Relaxed structures from a DFT study of these cases:
- a single Ag adatom on Ru(0001)
- a 2-atom Ag cluster on Ru(0001)
- a 3-atom Ag cluster on Ru(0001)
- a 4-atom Ag cluster on Ru(0001)
- a 5-atom Ag cluster on Ru(0001)
- a 6-atom Ag cluster on Ru(0001)

They can include metastable forms and reference structures, such as a clean host or a free molecule. Learned potentials proposed many of the starting structures, and made any amorphous part.

A clean slab (Ru64), relaxed in r2SCAN+rVV10 with the first 32 atoms held:
64
Lattice="10.7864 0 0 5.3932 9.3413 0 0 0 24.9" pbc="T T F"
Ru 0 0 2
Ru 2.697 0 2
Ru 5.393 0 2
Ru 8.09 0 2
Ru 1.348 2.335 2
Ru 4.045 2.335 2
Ru 6.742 2.335 2
Ru 9.438 2.335 2
Ru 2.697 4.671 2
Ru 5.393 4.671 2
Ru 8.09 4.671 2
Ru 10.786 4.671 2
Ru 4.045 7.006 2
Ru 6.742 7.006 2
Ru 9.438 7.006 2
Ru 12.135 7.006 2
Ru 2.697 1.557 4.127
Ru 5.393 1.557 4.127
Ru 8.09 1.557 4.127
Ru 10.786 1.557 4.127
Ru 4.045 3.892 4.127
Ru 6.742 3.892 4.127
Ru 9.438 3.892 4.127
Ru 12.135 3.892 4.127
Ru 5.393 6.228 4.127
Ru 8.09 6.228 4.127
Ru 10.786 6.228 4.127
Ru 13.483 6.228 4.127
Ru 6.742 8.563 4.127
Ru 9.438 8.563 4.127
Ru 12.135 8.563 4.127
Ru 14.831 8.563 4.127
Ru 0 0 6.25
Ru 2.697 0 6.25
Ru 5.393 0 6.25
Ru 8.09 0 6.25
Ru 1.348 2.335 6.25
Ru 4.045 2.335 6.25
Ru 6.742 2.335 6.25
Ru 9.438 2.335 6.25
Ru 2.697 4.671 6.25
Ru 5.393 4.671 6.25
Ru 8.09 4.671 6.25
Ru 10.786 4.671 6.25
Ru 4.045 7.006 6.25
Ru 6.742 7.006 6.25
Ru 9.438 7.006 6.25
Ru 12.135 7.006 6.25
Ru 2.697 1.557 8.307
Ru 5.393 1.557 8.307
Ru 8.09 1.557 8.307
Ru 10.786 1.557 8.307
Ru 4.045 3.892 8.307
Ru 6.742 3.892 8.307
Ru 9.438 3.892 8.307
Ru 12.135 3.892 8.307
Ru 5.393 6.228 8.307
Ru 8.09 6.228 8.307
Ru 10.786 6.228 8.307
Ru 13.483 6.228 8.307
Ru 6.742 8.563 8.307
Ru 9.438 8.563 8.307
Ru 12.135 8.563 8.307
Ru 14.831 8.563 8.307

A slab (AgRu64), relaxed in r2SCAN+rVV10 with the first 32 atoms held:
65
Lattice="10.7864 0 0 5.3932 9.3413 0 0 0 24.9" pbc="T T F"
Ru 0 0 2
Ru 2.697 0 2
Ru 5.393 0 2
Ru 8.09 0 2
Ru 1.348 2.335 2
Ru 4.045 2.335 2
Ru 6.742 2.335 2
Ru 9.438 2.335 2
Ru 2.697 4.671 2
Ru 5.393 4.671 2
Ru 8.09 4.671 2
Ru 10.786 4.671 2
Ru 4.045 7.006 2
Ru 6.742 7.006 2
Ru 9.438 7.006 2
Ru 12.135 7.006 2
Ru 2.697 1.557 4.127
Ru 5.393 1.557 4.127
Ru 8.09 1.557 4.127
Ru 10.786 1.557 4.127
Ru 4.045 3.892 4.127
Ru 6.742 3.892 4.127
Ru 9.438 3.892 4.127
Ru 12.135 3.892 4.127
Ru 5.393 6.228 4.127
Ru 8.09 6.228 4.127
Ru 10.786 6.228 4.127
Ru 13.483 6.228 4.127
Ru 6.742 8.563 4.127
Ru 9.438 8.563 4.127
Ru 12.135 8.563 4.127
Ru 14.831 8.563 4.127
Ru 2.699 0.003 6.248
Ru 1.351 2.337 6.248
Ru 4.046 2.336 6.248
Ru 6.742 2.331 6.244
Ru 9.442 2.331 6.244
Ru 5.39 4.674 6.244
Ru 8.092 4.672 6.248
Ru 10.795 4.674 6.244
Ru 6.74 7.012 6.244
Ru 9.445 7.012 6.244
Ru 0.003 0.002 6.251
Ru 5.396 0.002 6.251
Ru 8.092 0.001 6.258
Ru 2.699 4.672 6.251
Ru 4.046 7.008 6.258
Ru 12.138 7.008 6.258
Ru 2.699 1.558 8.305
Ru 5.397 1.561 8.307
Ru 8.092 1.557 8.313
Ru 10.786 1.561 8.307
Ru 4.051 3.894 8.307
Ru 6.725 3.883 8.305
Ru 9.459 3.883 8.305
Ru 12.133 3.894 8.307
Ru 5.394 6.23 8.312
Ru 10.79 6.229 8.313
Ru 13.485 6.228 8.312
Ru 8.092 6.25 8.305
Ru 6.745 8.561 8.307
Ru 9.439 8.561 8.307
Ru 12.136 8.564 8.312
Ru 14.834 8.565 8.312
Ag 8.092 4.671 10.533

A slab (AgRu64), relaxed in r2SCAN+rVV10 with the first 32 atoms held:
65
Lattice="10.7864 0 0 5.3932 9.3413 0 0 0 24.9" pbc="T T F"
Ru 0 0 2
Ru 2.697 0 2
Ru 5.393 0 2
Ru 8.09 0 2
Ru 1.348 2.335 2
Ru 4.045 2.335 2
Ru 6.742 2.335 2
Ru 9.438 2.335 2
Ru 2.697 4.671 2
Ru 5.393 4.671 2
Ru 8.09 4.671 2
Ru 10.786 4.671 2
Ru 4.045 7.006 2
Ru 6.742 7.006 2
Ru 9.438 7.006 2
Ru 12.135 7.006 2
Ru 2.697 1.557 4.127
Ru 5.393 1.557 4.127
Ru 8.09 1.557 4.127
Ru 10.786 1.557 4.127
Ru 4.045 3.892 4.127
Ru 6.742 3.892 4.127
Ru 9.438 3.892 4.127
Ru 12.135 3.892 4.127
Ru 5.393 6.228 4.127
Ru 8.09 6.228 4.127
Ru 10.786 6.228 4.127
Ru 13.483 6.228 4.127
Ru 6.742 8.563 4.127
Ru 9.438 8.563 4.127
Ru 12.135 8.563 4.127
Ru 14.831 8.563 4.127
Ru 2.698 0.001 6.245
Ru 5.397 0.001 6.245
Ru 4.047 2.338 6.245
Ru 6.753 2.342 6.243
Ru 12.128 2.342 6.243
Ru 9.44 6.998 6.243
Ru 0.002 0.001 6.25
Ru 8.093 0.001 6.25
Ru 9.44 2.336 6.256
Ru 2.699 4.673 6.25
Ru 5.395 4.673 6.25
Ru 8.091 4.673 6.256
Ru 10.79 4.673 6.256
Ru 4.047 7.008 6.251
Ru 6.743 7.008 6.25
Ru 12.138 7.008 6.25
Ru 2.681 1.568 8.305
Ru 5.413 1.568 8.306
Ru 8.09 1.559 8.308
Ru 10.79 1.559 8.308
Ru 4.047 3.889 8.312
Ru 6.743 3.892 8.308
Ru 9.44 3.894 8.311
Ru 12.136 3.892 8.308
Ru 5.395 6.23 8.307
Ru 8.093 6.23 8.308
Ru 10.787 6.229 8.308
Ru 13.486 6.229 8.307
Ru 9.44 8.544 8.306
Ru 6.747 8.566 8.312
Ru 12.133 8.566 8.312
Ru 14.834 8.563 8.307
Ag 4.047 0.783 10.543

A clean slab (Ru64), relaxed in RPBE with the first 32 atoms held:
64
Lattice="10.9376 0 0 5.4688 9.4723 0 0 0 25.2491" pbc="T T F"
Ru 0 0 2.028
Ru 2.734 0 2.028
Ru 5.469 0 2.028
Ru 8.203 0 2.028
Ru 1.367 2.368 2.028
Ru 4.102 2.368 2.028
Ru 6.836 2.368 2.028
Ru 9.57 2.368 2.028
Ru 2.734 4.736 2.028
Ru 5.469 4.736 2.028
Ru 8.203 4.736 2.028
Ru 10.938 4.736 2.028
Ru 4.102 7.104 2.028
Ru 6.836 7.104 2.028
Ru 9.57 7.104 2.028
Ru 12.305 7.104 2.028
Ru 2.734 1.579 4.185
Ru 5.469 1.579 4.185
Ru 8.203 1.579 4.185
Ru 10.938 1.579 4.185
Ru 4.102 3.947 4.185
Ru 6.836 3.947 4.185
Ru 9.57 3.947 4.185
Ru 12.305 3.947 4.185
Ru 5.469 6.315 4.185
Ru 8.203 6.315 4.185
Ru 10.938 6.315 4.185
Ru 13.672 6.315 4.185
Ru 6.836 8.683 4.185
Ru 9.57 8.683 4.185
Ru 12.305 8.683 4.185
Ru 15.039 8.683 4.185
Ru 0 0 6.336
Ru 2.734 0 6.336
Ru 5.469 0 6.336
Ru 8.203 0 6.336
Ru 1.367 2.368 6.336
Ru 4.102 2.368 6.336
Ru 6.836 2.368 6.336
Ru 9.57 2.368 6.336
Ru 2.734 4.736 6.336
Ru 5.469 4.736 6.336
Ru 8.203 4.736 6.336
Ru 10.938 4.736 6.336
Ru 4.102 7.104 6.336
Ru 6.836 7.104 6.336
Ru 9.57 7.104 6.336
Ru 12.305 7.104 6.336
Ru 2.734 1.579 8.421
Ru 5.469 1.579 8.421
Ru 8.203 1.579 8.421
Ru 10.938 1.579 8.421
Ru 4.102 3.947 8.421
Ru 6.836 3.947 8.421
Ru 9.57 3.947 8.421
Ru 12.305 3.947 8.421
Ru 5.469 6.315 8.421
Ru 8.203 6.315 8.421
Ru 10.938 6.315 8.421
Ru 13.672 6.315 8.421
Ru 6.836 8.683 8.421
Ru 9.57 8.683 8.421
Ru 12.305 8.683 8.421
Ru 15.039 8.683 8.421

A slab (AgRu64), relaxed in RPBE with the first 32 atoms held:
65
Lattice="10.9376 0 0 5.4688 9.4723 0 0 0 25.2491" pbc="T T F"
Ru 0 0 2.028
Ru 2.735 0 2.028
Ru 5.469 0 2.028
Ru 8.203 0 2.028
Ru 1.367 2.368 2.028
Ru 4.102 2.368 2.028
Ru 6.837 2.368 2.028
Ru 9.57 2.368 2.028
Ru 2.735 4.737 2.028
Ru 5.469 4.737 2.028
Ru 8.203 4.737 2.028
Ru 10.937 4.737 2.028
Ru 4.102 7.104 2.028
Ru 6.836 7.104 2.028
Ru 9.57 7.104 2.028
Ru 12.305 7.104 2.028
Ru 2.735 1.579 4.185
Ru 5.469 1.579 4.185
Ru 8.203 1.579 4.185
Ru 10.937 1.579 4.185
Ru 4.102 3.947 4.185
Ru 6.836 3.947 4.185
Ru 9.57 3.947 4.185
Ru 12.305 3.947 4.185
Ru 5.469 6.315 4.185
Ru 8.203 6.315 4.185
Ru 10.937 6.315 4.185
Ru 13.672 6.315 4.185
Ru 6.837 8.683 4.185
Ru 9.57 8.683 4.185
Ru 12.305 8.683 4.185
Ru 15.039 8.683 4.185
Ru -0.001 0 6.337
Ru 2.734 0.001 6.334
Ru 5.468 0 6.338
Ru 1.367 2.367 6.334
Ru 4.1 2.367 6.334
Ru 6.834 2.362 6.331
Ru 9.571 2.362 6.331
Ru 2.734 4.736 6.337
Ru 5.463 4.737 6.331
Ru 8.203 4.736 6.335
Ru 10.942 4.737 6.331
Ru 6.831 7.108 6.331
Ru 9.573 7.108 6.331
Ru 12.305 7.104 6.344
Ru 15.038 7.104 6.345
Ru 13.671 9.471 6.345
Ru 2.734 1.578 8.417
Ru 5.47 1.581 8.418
Ru 8.203 1.575 8.424
Ru 10.935 1.581 8.418
Ru 4.104 3.947 8.418
Ru 6.819 3.937 8.421
Ru 9.586 3.937 8.42
Ru 12.301 3.947 8.418
Ru 5.465 6.316 8.424
Ru 8.202 6.333 8.421
Ru 10.94 6.316 8.424
Ru 13.671 6.314 8.424
Ru 6.837 8.68 8.418
Ru 9.568 8.68 8.418
Ru 12.304 8.683 8.424
Ru 15.039 8.683 8.424
Ag 8.203 4.735 10.728

A clean slab (Ru64), relaxed in PBEsol with the first 32 atoms held:
64
Lattice="10.7644 0 0 5.3822 9.3222 0 0 0 24.8492" pbc="T T F"
Ru 0 0 1.996
Ru 2.691 0 1.996
Ru 5.382 0 1.996
Ru 8.073 0 1.996
Ru 1.345 2.33 1.996
Ru 4.037 2.33 1.996
Ru 6.728 2.33 1.996
Ru 9.419 2.33 1.996
Ru 2.691 4.661 1.996
Ru 5.382 4.661 1.996
Ru 8.073 4.661 1.996
Ru 10.764 4.661 1.996
Ru 4.037 6.992 1.996
Ru 6.728 6.992 1.996
Ru 9.419 6.992 1.996
Ru 12.11 6.992 1.996
Ru 2.691 1.554 4.118
Ru 5.382 1.554 4.118
Ru 8.073 1.554 4.118
Ru 10.764 1.554 4.118
Ru 4.037 3.884 4.118
Ru 6.728 3.884 4.118
Ru 9.419 3.884 4.118
Ru 12.11 3.884 4.118
Ru 5.382 6.215 4.118
Ru 8.073 6.215 4.118
Ru 10.764 6.215 4.118
Ru 13.456 6.215 4.118
Ru 6.728 8.545 4.118
Ru 9.419 8.545 4.118
Ru 12.11 8.545 4.118
Ru 14.801 8.545 4.118
Ru 0 0 6.237
Ru 2.691 0 6.237
Ru 5.382 0 6.237
Ru 8.073 0 6.237
Ru 1.345 2.33 6.237
Ru 4.037 2.33 6.237
Ru 6.728 2.33 6.237
Ru 9.419 2.33 6.237
Ru 2.691 4.661 6.237
Ru 5.382 4.661 6.237
Ru 8.073 4.661 6.237
Ru 10.764 4.661 6.237
Ru 4.037 6.992 6.237
Ru 6.728 6.992 6.237
Ru 9.419 6.992 6.237
Ru 12.11 6.992 6.237
Ru 2.691 1.554 8.292
Ru 5.382 1.554 8.292
Ru 8.073 1.554 8.292
Ru 10.764 1.554 8.292
Ru 4.037 3.884 8.292
Ru 6.728 3.884 8.292
Ru 9.419 3.884 8.292
Ru 12.11 3.884 8.292
Ru 5.382 6.215 8.292
Ru 8.073 6.215 8.292
Ru 10.764 6.215 8.292
Ru 13.456 6.215 8.292
Ru 6.728 8.545 8.292
Ru 9.419 8.545 8.292
Ru 12.11 8.545 8.292
Ru 14.801 8.545 8.292

A slab (AgRu64), relaxed in PBEsol with the first 32 atoms held:
65
Lattice="10.7644 0 0 5.3822 9.3222 0 0 0 24.8492" pbc="T T F"
Ru 0 0 1.996
Ru 2.692 0 1.996
Ru 5.382 0 1.996
Ru 8.073 0 1.996
Ru 1.345 2.33 1.996
Ru 4.037 2.33 1.996
Ru 6.728 2.33 1.996
Ru 9.419 2.33 1.996
Ru 2.692 4.662 1.996
Ru 5.382 4.662 1.996
Ru 8.073 4.662 1.996
Ru 10.764 4.662 1.996
Ru 4.037 6.992 1.996
Ru 6.728 6.992 1.996
Ru 9.419 6.992 1.996
Ru 12.11 6.992 1.996
Ru 2.692 1.554 4.119
Ru 5.382 1.554 4.119
Ru 8.073 1.554 4.119
Ru 10.764 1.554 4.119
Ru 4.037 3.884 4.119
Ru 6.728 3.884 4.119
Ru 9.419 3.884 4.119
Ru 12.11 3.884 4.119
Ru 5.382 6.215 4.119
Ru 8.073 6.215 4.119
Ru 10.764 6.215 4.119
Ru 13.456 6.215 4.119
Ru 6.728 8.546 4.119
Ru 9.419 8.546 4.119
Ru 12.11 8.546 4.119
Ru 14.801 8.546 4.119
Ru 0 0 6.238
Ru 2.691 0.001 6.235
Ru 5.381 0 6.238
Ru 8.073 -0.001 6.245
Ru 1.346 2.33 6.235
Ru 4.035 2.33 6.235
Ru 6.726 2.325 6.232
Ru 9.42 2.325 6.232
Ru 2.691 4.661 6.238
Ru 5.376 4.663 6.232
Ru 8.073 4.661 6.235
Ru 10.769 4.662 6.232
Ru 4.036 6.992 6.245
Ru 6.723 6.996 6.232
Ru 9.422 6.996 6.232
Ru 12.11 6.992 6.245
Ru 2.691 1.554 8.29
Ru 5.383 1.556 8.291
Ru 8.073 1.551 8.298
Ru 10.762 1.556 8.291
Ru 4.039 3.884 8.291
Ru 6.708 3.873 8.292
Ru 9.438 3.873 8.292
Ru 12.107 3.885 8.291
Ru 5.38 6.216 8.298
Ru 8.073 6.237 8.292
Ru 10.766 6.216 8.298
Ru 13.455 6.214 8.296
Ru 6.728 8.543 8.291
Ru 9.417 8.543 8.291
Ru 12.109 8.545 8.296
Ru 14.801 8.545 8.296
Ag 8.073 4.66 10.498

A slab (Ag2Ru64), relaxed in r2SCAN+rVV10 with the first 32 atoms held:
66
Lattice="10.7864 0 0 5.3932 9.3413 0 0 0 24.9" pbc="T T F"
Ru 0 0 2
Ru 2.697 0 2
Ru 5.393 0 2
Ru 8.09 0 2
Ru 1.348 2.335 2
Ru 4.045 2.335 2
Ru 6.742 2.335 2
Ru 9.438 2.335 2
Ru 2.697 4.671 2
Ru 5.393 4.671 2
Ru 8.09 4.671 2
Ru 10.786 4.671 2
Ru 4.045 7.006 2
Ru 6.742 7.006 2
Ru 9.438 7.006 2
Ru 12.135 7.006 2
Ru 2.697 1.557 4.127
Ru 5.393 1.557 4.127
Ru 8.09 1.557 4.127
Ru 10.786 1.557 4.127
Ru 4.045 3.892 4.127
Ru 6.742 3.892 4.127
Ru 9.438 3.892 4.127
Ru 12.135 3.892 4.127
Ru 5.393 6.228 4.127
Ru 8.09 6.228 4.127
Ru 10.786 6.228 4.127
Ru 13.483 6.228 4.127
Ru 6.742 8.563 4.127
Ru 9.438 8.563 4.127
Ru 12.135 8.563 4.127
Ru 14.831 8.563 4.127
Ru 5.394 0 6.25
Ru 8.088 0.001 6.247
Ru 1.346 2.331 6.243
Ru 4.052 2.331 6.236
Ru 9.43 2.337 6.241
Ru 2.699 4.675 6.243
Ru 10.78 4.674 6.245
Ru 4.048 7.009 6.245
Ru 12.129 7.012 6.24
Ru 5.392 9.337 6.245
Ru 6.742 2.334 6.25
Ru 5.398 4.672 6.255
Ru 8.09 4.672 6.259
Ru 6.742 7.006 6.263
Ru 9.437 7.005 6.26
Ru 8.091 9.336 6.255
Ru 2.717 1.538 8.306
Ru 10.765 1.542 8.299
Ru 5.388 1.56 8.304
Ru 8.094 1.558 8.305
Ru 4.071 3.883 8.305
Ru 6.742 3.89 8.31
Ru 9.437 3.893 8.31
Ru 12.124 3.9 8.313
Ru 5.392 6.228 8.316
Ru 8.09 6.228 8.313
Ru 10.786 6.228 8.31
Ru 13.484 6.254 8.299
Ru 6.741 8.564 8.316
Ru 9.44 8.564 8.31
Ru 12.137 8.559 8.305
Ru 14.832 8.563 8.304
Ag 1.341 2.271 10.557
Ag 2.755 4.71 10.557

A slab (Ag2Ru64), relaxed in r2SCAN+rVV10 with the first 32 atoms held:
66
Lattice="10.7864 0 0 5.3932 9.3413 0 0 0 24.9" pbc="T T F"
Ru 0 0 2
Ru 2.697 0 2
Ru 5.393 0 2
Ru 8.09 0 2
Ru 1.348 2.335 2
Ru 4.045 2.335 2
Ru 6.742 2.335 2
Ru 9.438 2.335 2
Ru 2.697 4.671 2
Ru 5.393 4.671 2
Ru 8.09 4.671 2
Ru 10.786 4.671 2
Ru 4.045 7.006 2
Ru 6.742 7.006 2
Ru 9.438 7.006 2
Ru 12.135 7.006 2
Ru 2.697 1.557 4.127
Ru 5.393 1.557 4.127
Ru 8.09 1.557 4.127
Ru 10.786 1.557 4.127
Ru 4.045 3.892 4.127
Ru 6.742 3.892 4.127
Ru 9.438 3.892 4.127
Ru 12.135 3.892 4.127
Ru 5.393 6.228 4.127
Ru 8.09 6.228 4.127
Ru 10.786 6.228 4.127
Ru 13.483 6.228 4.127
Ru 6.742 8.563 4.127
Ru 9.438 8.563 4.127
Ru 12.135 8.563 4.127
Ru 14.831 8.563 4.127
Ru 2.711 0.009 6.24
Ru 8.086 0.004 6.247
Ru 10.778 0.005 6.237
Ru 12.133 2.341 6.244
Ru 2.697 4.673 6.249
Ru 5.395 4.666 6.247
Ru 4.045 7.006 6.244
Ru 6.742 6.996 6.237
Ru 9.443 7.002 6.245
Ru 12.136 7.006 6.25
Ru 5.398 0.001 6.252
Ru 4.048 2.34 6.252
Ru 6.745 2.337 6.262
Ru 9.44 2.338 6.259
Ru 8.093 4.672 6.259
Ru 10.789 4.672 6.251
Ru 2.703 1.578 8.309
Ru 5.395 1.558 8.315
Ru 8.091 1.557 8.31
Ru 10.785 1.558 8.313
Ru 4.046 3.892 8.306
Ru 6.742 3.894 8.31
Ru 9.441 3.894 8.311
Ru 12.136 3.893 8.307
Ru 5.392 6.213 8.308
Ru 8.091 6.226 8.313
Ru 10.787 6.229 8.307
Ru 13.489 6.231 8.312
Ru 6.743 8.564 8.283
Ru 9.459 8.559 8.309
Ru 12.135 8.565 8.306
Ru 14.817 8.569 8.308
Ag 5.481 7.839 10.565
Ag 7.997 9.293 10.556

A slab (Ag2Ru64), relaxed in RPBE with the first 32 atoms held:
66
Lattice="10.9376 0 0 5.4688 9.4723 0 0 0 25.2491" pbc="T T F"
Ru 0 0 2.028
Ru 2.735 0 2.028
Ru 5.469 0 2.028
Ru 8.203 0 2.028
Ru 1.367 2.368 2.028
Ru 4.102 2.368 2.028
Ru 6.837 2.368 2.028
Ru 9.57 2.368 2.028
Ru 2.735 4.737 2.028
Ru 5.469 4.737 2.028
Ru 8.203 4.737 2.028
Ru 10.937 4.737 2.028
Ru 4.102 7.104 2.028
Ru 6.836 7.104 2.028
Ru 9.57 7.104 2.028
Ru 12.305 7.104 2.028
Ru 2.735 1.579 4.185
Ru 5.469 1.579 4.185
Ru 8.203 1.579 4.185
Ru 10.937 1.579 4.185
Ru 4.102 3.947 4.185
Ru 6.836 3.947 4.185
Ru 9.57 3.947 4.185
Ru 12.305 3.947 4.185
Ru 5.469 6.315 4.185
Ru 8.203 6.315 4.185
Ru 10.937 6.315 4.185
Ru 13.672 6.315 4.185
Ru 6.837 8.683 4.185
Ru 9.57 8.683 4.185
Ru 12.305 8.683 4.185
Ru 15.039 8.683 4.185
Ru 5.47 0 6.336
Ru 8.202 0.001 6.332
Ru 1.365 2.364 6.332
Ru 4.109 2.364 6.324
Ru 6.837 2.367 6.336
Ru 9.563 2.37 6.327
Ru 2.736 4.74 6.332
Ru 5.474 4.737 6.341
Ru 8.204 4.737 6.345
Ru 10.933 4.739 6.333
Ru 4.105 7.107 6.331
Ru 6.837 7.104 6.348
Ru 9.57 7.103 6.345
Ru 12.299 7.11 6.327
Ru 5.468 9.468 6.331
Ru 8.205 9.468 6.342
Ru 2.752 1.56 8.421
Ru 5.463 1.582 8.416
Ru 8.207 1.579 8.416
Ru 10.916 1.564 8.412
Ru 4.127 3.94 8.421
Ru 6.836 3.945 8.421
Ru 9.568 3.947 8.422
Ru 12.297 3.952 8.435
Ru 5.468 6.315 8.427
Ru 8.203 6.315 8.424
Ru 10.936 6.316 8.422
Ru 13.674 6.341 8.412
Ru 6.835 8.683 8.427
Ru 9.572 8.684 8.421
Ru 12.306 8.68 8.416
Ru 15.04 8.683 8.414
Ag 1.343 2.286 10.751
Ag 2.798 4.799 10.751

A slab (Ag2Ru64), relaxed in PBEsol with the first 32 atoms held:
66
Lattice="10.7644 0 0 5.3822 9.3222 0 0 0 24.8492" pbc="T T F"
Ru 0 0 1.996
Ru 2.692 0 1.996
Ru 5.382 0 1.996
Ru 8.073 0 1.996
Ru 1.345 2.33 1.996
Ru 4.037 2.33 1.996
Ru 6.728 2.33 1.996
Ru 9.419 2.33 1.996
Ru 2.692 4.662 1.996
Ru 5.382 4.662 1.996
Ru 8.073 4.662 1.996
Ru 10.764 4.662 1.996
Ru 4.037 6.992 1.996
Ru 6.728 6.992 1.996
Ru 9.419 6.992 1.996
Ru 12.11 6.992 1.996
Ru 2.692 1.554 4.119
Ru 5.382 1.554 4.119
Ru 8.073 1.554 4.119
Ru 10.764 1.554 4.119
Ru 4.037 3.884 4.119
Ru 6.728 3.884 4.119
Ru 9.419 3.884 4.119
Ru 12.11 3.884 4.119
Ru 5.382 6.215 4.119
Ru 8.073 6.215 4.119
Ru 10.764 6.215 4.119
Ru 13.456 6.215 4.119
Ru 6.728 8.546 4.119
Ru 9.419 8.546 4.119
Ru 12.11 8.546 4.119
Ru 14.801 8.546 4.119
Ru 5.383 0 6.237
Ru 8.072 0.001 6.233
Ru 1.343 2.327 6.231
Ru 4.044 2.326 6.225
Ru 6.728 2.329 6.237
Ru 9.411 2.333 6.228
Ru 2.693 4.665 6.231
Ru 5.387 4.663 6.242
Ru 8.074 4.662 6.246
Ru 10.759 4.665 6.232
Ru 4.04 6.995 6.233
Ru 6.728 6.992 6.25
Ru 9.418 6.991 6.246
Ru 12.104 6.997 6.228
Ru 5.381 9.318 6.233
Ru 8.075 9.318 6.242
Ru 2.712 1.535 8.293
Ru 10.741 1.538 8.285
Ru 5.378 1.556 8.289
Ru 8.077 1.554 8.29
Ru 4.064 3.876 8.292
Ru 6.729 3.882 8.294
Ru 9.417 3.885 8.295
Ru 12.098 3.892 8.299
Ru 5.381 6.215 8.301
Ru 8.074 6.215 8.297
Ru 10.763 6.216 8.295
Ru 13.457 6.243 8.285
Ru 6.727 8.546 8.301
Ru 9.421 8.546 8.294
Ru 12.111 8.542 8.29
Ru 14.802 8.545 8.289
Ag 1.337 2.274 10.521
Ag 2.74 4.698 10.521

A slab (Ag3Ru64), relaxed in r2SCAN+rVV10 with the first 32 atoms held:
67
Lattice="10.7864 0 0 5.3932 9.3413 0 0 0 24.9" pbc="T T F"
Ru 0 0 2
Ru 2.697 0 2
Ru 5.393 0 2
Ru 8.09 0 2
Ru 1.348 2.335 2
Ru 4.045 2.335 2
Ru 6.742 2.335 2
Ru 9.438 2.335 2
Ru 2.697 4.671 2
Ru 5.393 4.671 2
Ru 8.09 4.671 2
Ru 10.786 4.671 2
Ru 4.045 7.006 2
Ru 6.742 7.006 2
Ru 9.438 7.006 2
Ru 12.135 7.006 2
Ru 2.697 1.557 4.127
Ru 5.393 1.557 4.127
Ru 8.09 1.557 4.127
Ru 10.786 1.557 4.127
Ru 4.045 3.892 4.127
Ru 6.742 3.892 4.127
Ru 9.438 3.892 4.127
Ru 12.135 3.892 4.127
Ru 5.393 6.228 4.127
Ru 8.09 6.228 4.127
Ru 10.786 6.228 4.127
Ru 13.483 6.228 4.127
Ru 6.742 8.563 4.127
Ru 9.438 8.563 4.127
Ru 12.135 8.563 4.127
Ru 14.831 8.563 4.127
Ru 8.092 0.001 6.245
Ru 4.055 2.333 6.239
Ru 6.75 2.339 6.242
Ru 9.434 2.339 6.242
Ru 12.129 2.332 6.238
Ru 13.485 4.681 6.238
Ru 4.052 7.012 6.242
Ru 12.132 7.012 6.242
Ru 5.394 9.336 6.242
Ru 10.79 9.337 6.242
Ru 5.401 4.676 6.256
Ru 8.092 4.674 6.263
Ru 10.783 4.675 6.255
Ru 6.746 7.007 6.263
Ru 9.439 7.007 6.264
Ru 8.092 9.337 6.256
Ru 2.698 1.533 8.307
Ru 5.421 1.543 8.296
Ru 10.763 1.544 8.295
Ru 8.091 1.561 8.304
Ru 4.068 3.906 8.307
Ru 6.745 3.89 8.314
Ru 9.439 3.89 8.314
Ru 12.115 3.905 8.307
Ru 5.392 6.232 8.314
Ru 8.092 6.229 8.314
Ru 10.791 6.231 8.314
Ru 13.485 6.258 8.296
Ru 6.739 8.565 8.314
Ru 9.443 8.565 8.314
Ru 12.135 8.563 8.304
Ru 14.835 8.562 8.304
Ag 4.118 2.297 10.578
Ag 12.065 2.293 10.578
Ag 13.481 4.754 10.578

A slab (Ag3Ru64), relaxed in r2SCAN+rVV10 with the first 32 atoms held:
67
Lattice="10.7864 0 0 5.3932 9.3413 0 0 0 24.9" pbc="T T F"
Ru 0 0 2
Ru 2.697 0 2
Ru 5.393 0 2
Ru 8.09 0 2
Ru 1.348 2.335 2
Ru 4.045 2.335 2
Ru 6.742 2.335 2
Ru 9.438 2.335 2
Ru 2.697 4.671 2
Ru 5.393 4.671 2
Ru 8.09 4.671 2
Ru 10.786 4.671 2
Ru 4.045 7.006 2
Ru 6.742 7.006 2
Ru 9.438 7.006 2
Ru 12.135 7.006 2
Ru 2.697 1.557 4.127
Ru 5.393 1.557 4.127
Ru 8.09 1.557 4.127
Ru 10.786 1.557 4.127
Ru 4.045 3.892 4.127
Ru 6.742 3.892 4.127
Ru 9.438 3.892 4.127
Ru 12.135 3.892 4.127
Ru 5.393 6.228 4.127
Ru 8.09 6.228 4.127
Ru 10.786 6.228 4.127
Ru 13.483 6.228 4.127
Ru 6.742 8.563 4.127
Ru 9.438 8.563 4.127
Ru 12.135 8.563 4.127
Ru 14.831 8.563 4.127
Ru 0.008 0.005 6.247
Ru 2.694 0.005 6.247
Ru 5.391 0.006 6.244
Ru 8.097 0.006 6.244
Ru 1.351 2.331 6.247
Ru 2.701 4.666 6.243
Ru 10.787 4.666 6.243
Ru 4.054 7.009 6.244
Ru 9.434 7.009 6.244
Ru 12.137 7.008 6.237
Ru 4.049 2.338 6.257
Ru 6.744 2.342 6.253
Ru 9.438 2.338 6.256
Ru 5.4 4.67 6.252
Ru 8.088 4.67 6.253
Ru 6.744 7.005 6.256
Ru 2.698 1.558 8.305
Ru 5.394 1.555 8.313
Ru 8.093 1.555 8.313
Ru 10.789 1.558 8.304
Ru 4.043 3.894 8.313
Ru 6.744 3.894 8.312
Ru 9.443 3.894 8.313
Ru 12.136 3.871 8.298
Ru 5.393 6.231 8.313
Ru 8.093 6.231 8.314
Ru 10.764 6.215 8.308
Ru 13.509 6.215 8.309
Ru 6.743 8.565 8.304
Ru 9.421 8.575 8.298
Ru 12.137 8.592 8.309
Ru 14.852 8.575 8.298
Ag 12.137 5.367 10.587
Ag 10.716 7.829 10.587
Ag 13.559 7.828 10.587
